Relaxed surfaces of Y2ReIr3 (R-3m)

Miller indices refer to the conventional cell with roughly a = 5.4 Å, c = 12.7 Å. A slab's termination, or an adsorbate's site, needn't be the most stable one. Unless it was free, the lattice is the bulk crystal's, which may come from another functional.

A (10-11) slab with Ir4Y8 beyond the crystal's formula (Ir16Re4Y16), relaxed in r2SCAN:
36
Lattice="5.4938 0 0 0 8.8729 0 0 0 29.7553" pbc="T T F"
Y 2.747 0.66 8.226
Y 2.747 4.737 8.225
Y 0 7.142 8.908
Y 0 2.733 9.621
Ir 1.309 0.388 10.482
Ir 4.185 0.388 10.482
Ir 1.337 5.073 10.485
Ir 4.157 5.073 10.485
Re 2.747 7.128 10.454
Y 2.747 2.656 11.849
Y 0 7.064 12.27
Ir 0 4.065 12.624
Ir 2.747 8.554 12.671
Y 0 1.198 13.217
Y 2.747 5.541 13.268
Ir 1.387 3.24 14.834
Ir 4.107 3.24 14.834
Re 2.747 1.035 14.878
Re 0 5.471 14.878
Ir 1.387 7.702 14.921
Ir 4.107 7.702 14.921
Y 0 0.872 16.538
Y 2.747 5.401 16.488
Ir 2.747 2.388 17.085
Ir 0 6.878 17.132
Y 0 3.879 17.485
Y 2.747 8.287 17.906
Ir 1.309 1.682 19.274
Ir 4.185 1.682 19.274
Re 2.747 3.814 19.302
Ir 1.337 5.87 19.27
Ir 4.157 5.87 19.27
Y 0 8.21 20.134
Y 0 3.801 20.847
Y 2.747 1.41 21.529
Y 2.747 6.206 21.53

A (10-11) slab with Ir10Y10 beyond the crystal's formula (Ir16Re2Y14), relaxed in r2SCAN:
32
Lattice="5.218 0 0 -0.5662 9.3419 0 0 0 29.7553" pbc="T T F"
Y 3.019 8.302 8.884
Y -0.025 5.815 9.566
Y 1.973 1.782 9.745
Ir 0.519 8.41 10.353
Ir 4.627 1.166 10.522
Ir 2.388 6.092 10.59
Ir 3.575 3.826 10.686
Y 3.138 8.376 12.134
Y 0.794 3.765 12.191
Ir 0.697 6.845 12.612
Ir 3.459 2.175 12.68
Y 0.973 0.603 13.218
Y 3.347 5.296 13.259
Ir 3.489 0.545 14.878
Ir 2.019 2.86 14.897
Re 4.654 2.863 14.886
Ir 0.597 5.216 14.878
Re 1.758 7.568 14.87
Ir 4.393 7.572 14.859
Y 0.786 0.486 16.538
Y 3.065 5.135 16.497
Ir 0.497 3.586 17.143
Ir 2.952 8.256 17.076
Y 3.274 2.056 17.622
Y 0.4 6.667 17.564
Ir 2.837 6.606 19.069
Ir 4.023 4.339 19.165
Ir 1.784 9.266 19.233
Ir 0.675 2.021 19.402
Y 4.439 8.649 20.01
Y 1.219 4.616 20.19
Y 3.392 2.13 20.871

A (10-11) slab with Ir2ReY2 beyond the crystal's formula (Ir8Re3Y6), relaxed in r2SCAN:
17
Lattice="5.218 0 0 -2.3259 4.6709 0 0 0 27.505" pbc="T T F"
Y -0.827 3.743 7.841
Ir 0.327 1.398 9.329
Re 2.973 1.39 9.294
Ir 1.787 3.755 9.329
Y -0.775 3.71 11.016
Ir 1.731 2.159 11.51
Y 4.247 0.601 12.102
Ir 1.729 0.545 13.753
Re 0.566 2.88 13.753
Ir 3.175 2.88 13.753
Y 4.429 0.489 15.403
Ir -0.598 3.601 15.995
Y 1.907 2.05 16.489
Ir -0.654 2.005 18.176
Re -1.84 4.37 18.211
Ir 0.806 4.363 18.176
Y 1.959 2.018 19.664
